Relaxed structures: Fm-3m Al(100) on P4/nmm LaOF(001)

2 cells of Al(100) on 1 of LaOF(001), with [010] along [100]; the film is strained by +2.0% and +2.0% in the plane and −2.0% along its normal. The learned potential PET-MAD placed the film on the substrate, for up to three pairs of terminations. DFT then relaxed up to 6 Å on each side of the interface, with the rest of the substrate held and the rest of the film rigid, and the same atoms of each slab alone.

The interface (Al12F8La8O8), relaxed in r2SCAN+rVV10:
36
Lattice="4.0587 0 0 0 4.0587 0 0 0 48" pbc="T T F"
F 0.025 4.056 6.847
La 4.057 2.022 8.203
O 2.029 2.029 9.358
O 4.058 0.001 9.599
La 2.024 4.058 10.738
F 0 0 12.398
F 2.029 2.029 12.398
La 0 2.029 14.042
O 0 0 15.297
O 2.029 2.029 15.297
La 2.029 0 16.551
F 0 0 18.195
F 2.029 2.029 18.195
La 0 2.029 19.84
O 0 0 21.094
O 2.029 2.029 21.094
La 2.029 0 22.349
F 0 0 23.993
F 2.029 2.029 23.993
La 4.053 2.03 25.642
O 0.001 0.001 26.902
O 2.01 2.03 26.875
La 2.054 0.001 28.116
F 3.659 2.03 29.178
Al 3.674 2.03 31.034
Al 1.627 0.001 31.4
Al 3.657 0.001 33.242
Al 1.631 2.031 33.241
Al 3.653 2.031 35.211
Al 1.622 0.001 35.256
Al 3.65 0.001 37.334
Al 1.621 2.031 37.334
Al 1.622 0.001 39.314
Al 3.652 2.03 39.314
Al 3.652 0 41.312
Al 1.623 2.029 41.312

The strained slab of Fm-3m Al(100) alone (Al12), relaxed in r2SCAN+rVV10:
12
Lattice="4.0587 0 0 0 4.0587 0 0 0 23.04" pbc="T T F"
Al 1.558 0.008 6.424
Al 3.588 2.038 6.424
Al 3.588 0.008 8.424
Al 1.558 2.038 8.424
Al 1.558 0.008 10.41
Al 3.587 2.038 10.41
Al 3.587 0.008 12.513
Al 1.558 2.038 12.513
Al 1.559 0.008 14.492
Al 3.589 2.037 14.492
Al 3.589 0.007 16.49
Al 1.56 2.036 16.49
